Relaxed structures: F-43m AlAs(110) on Fm-3m NaBr(100)

3 cells of AlAs(110) on 4 of NaBr(100), with [001] along [001]; the film is strained by +3.9% and −2.0% in the plane and −1.0% along its normal. The learned potential PET-MAD placed the film on the substrate, for up to three pairs of terminations. DFT then relaxed up to 6 Å on each side of the interface, with the rest of the substrate held and the rest of the film rigid, and the same atoms of each slab alone.

The interface (27 Al, 27 As, 28 Br and 28 Na atoms), relaxed in r2SCAN+rVV10:
110
Lattice="4.165 4.165 0 -8.3299 8.3299 0 0 0 50.4" pbc="T T F"
Br -2.081 6.242 6.599
Br 2.084 6.242 6.599
Br -6.246 10.407 6.599
Br -2.081 10.407 6.599
Na -4.162 4.162 6.729
Na 0.003 4.162 6.729
Na -8.327 8.327 6.729
Na -4.162 8.327 6.729
Na -2.074 2.085 9.59
Br 0 4.162 9.628
Na -6.239 6.25 9.59
Na -2.074 6.25 9.59
Br -4.165 8.327 9.628
Br 0 8.327 9.628
Na -6.239 10.415 9.59
Br -4.165 12.492 9.628
Na 0 0 12.56
Br -2.083 2.083 12.56
Br 2.083 2.083 12.56
Na -4.165 4.165 12.56
Na 0 4.165 12.56
Br -6.247 6.247 12.56
Br -2.083 6.247 12.56
Na -4.165 8.33 12.56
Br 0 0 15.505
Na -2.082 2.082 15.505
Na 2.083 2.083 15.505
Br -4.165 4.165 15.505
Br 0 4.165 15.505
Na -6.247 6.247 15.505
Na -2.083 6.247 15.505
Br -4.165 8.33 15.505
Na 0 0 18.451
Br -2.082 2.082 18.451
Br 2.083 2.083 18.451
Na -4.165 4.165 18.451
Na 0 4.165 18.451
Br -6.247 6.247 18.451
Br -2.083 6.247 18.451
Na -4.165 8.33 18.451
Na -2.08 2.081 21.307
Br 4.13 4.195 21.401
Na -2.087 6.245 21.367
Br -4.158 8.332 21.387
Br 0.033 8.292 21.403
Na -6.245 10.405 21.364
Br 0.002 4.164 21.485
Na -6.241 6.251 21.476
Br 2.054 2.091 24.172
Br -2.065 6.217 24.179
Na -4.197 4.198 24.352
Br -6.234 6.257 24.44
Na -4.133 12.454 24.352
Na -4.161 8.328 24.493
Na 0.022 4.18 24.9
Br -2.025 2.115 25.563
As 1.764 3.144 27.619
As -0.981 5.886 27.621
As -3.797 8.658 27.601
Al 1.397 5.522 27.953
Al -1.547 8.113 28.26
Al -4.339 10.908 28.26
Al 0.84 2.222 29.685
As -1.587 2.534 29.733
Al -1.901 4.96 29.686
As -4.355 5.291 29.747
Al -4.739 7.713 29.673
As -7.16 8.098 29.747
As 1.859 3.204 31.719
Al 1.526 5.647 31.718
As -0.917 5.98 31.719
Al -1.26 8.416 31.74
As -3.706 8.746 31.694
Al -4.035 11.192 31.74
Al 0.83 2.175 33.703
As -1.605 2.516 33.703
Al -1.947 4.952 33.703
As -4.381 5.293 33.703
Al -4.724 7.728 33.703
As -7.158 8.07 33.703
As 1.866 3.211 35.687
Al 1.524 5.646 35.687
As -0.911 5.987 35.687
Al -1.253 8.422 35.687
As -3.687 8.764 35.687
Al -4.029 11.199 35.687
Al 0.83 2.175 37.671
As -1.605 2.516 37.67
Al -1.947 4.952 37.671
As -4.381 5.293 37.67
Al -4.724 7.728 37.671
As -7.158 8.07 37.67
Al 1.514 5.634 39.635
Al -1.262 8.41 39.635
Al -4.039 11.187 39.635
As 1.847 3.19 39.668
As -0.929 5.966 39.668
As -3.706 8.743 39.668
As -1.594 2.523 41.619
As -4.37 5.3 41.619
As -7.147 8.076 41.619
Al 0.844 2.183 41.724
Al -1.932 4.959 41.724
Al -4.709 7.736 41.724
Al 1.217 5.343 43.12
Al -1.56 8.12 43.12
Al -4.336 10.896 43.12
As 1.761 3.109 43.806
As -1.015 5.885 43.806
As -3.792 8.662 43.806

The strained slab of F-43m AlAs(110) alone (27 Al and 27 As atoms), relaxed in r2SCAN+rVV10:
54
Lattice="4.165 4.165 0 -8.3299 8.3299 0 0 0 30.24" pbc="T T F"
As 1.761 3.106 6.994
As -1.015 5.882 6.995
As -3.792 8.659 6.995
Al 1.222 5.343 7.683
Al -1.555 8.119 7.684
Al -4.332 10.896 7.683
Al 0.842 2.185 9.083
Al -1.934 4.962 9.084
Al -4.711 7.738 9.084
As -1.594 2.526 9.178
As -4.37 5.302 9.179
As -7.147 8.079 9.178
As 1.85 3.193 11.133
As -0.926 5.969 11.133
As -3.703 8.746 11.133
Al 1.518 5.637 11.169
Al -1.258 8.414 11.17
Al -4.035 11.19 11.17
Al 0.83 2.174 13.134
As -1.604 2.515 13.133
Al -1.946 4.95 13.134
As -4.381 5.292 13.133
Al -4.723 7.727 13.134
As -7.157 8.069 13.133
As 1.867 3.209 15.117
Al 1.524 5.645 15.118
As -0.91 5.986 15.117
Al -1.252 8.421 15.118
As -3.687 8.763 15.117
Al -4.029 11.198 15.118
Al 0.83 2.174 17.101
As -1.604 2.515 17.101
Al -1.946 4.95 17.101
As -4.381 5.292 17.101
Al -4.723 7.727 17.101
As -7.157 8.069 17.101
As 1.848 3.189 19.099
Al 1.515 5.632 19.066
As -0.929 5.965 19.099
Al -1.262 8.409 19.066
As -3.705 8.742 19.099
Al -4.038 11.186 19.066
As -1.593 2.522 21.05
As -4.37 5.298 21.05
As -7.146 8.075 21.05
Al 0.845 2.182 21.155
Al -1.932 4.958 21.155
Al -4.708 7.735 21.155
Al 1.218 5.342 22.551
Al -1.559 8.119 22.551
Al -4.336 10.895 22.551
As 1.762 3.107 23.237
As -1.015 5.884 23.237
As -3.791 8.661 23.237
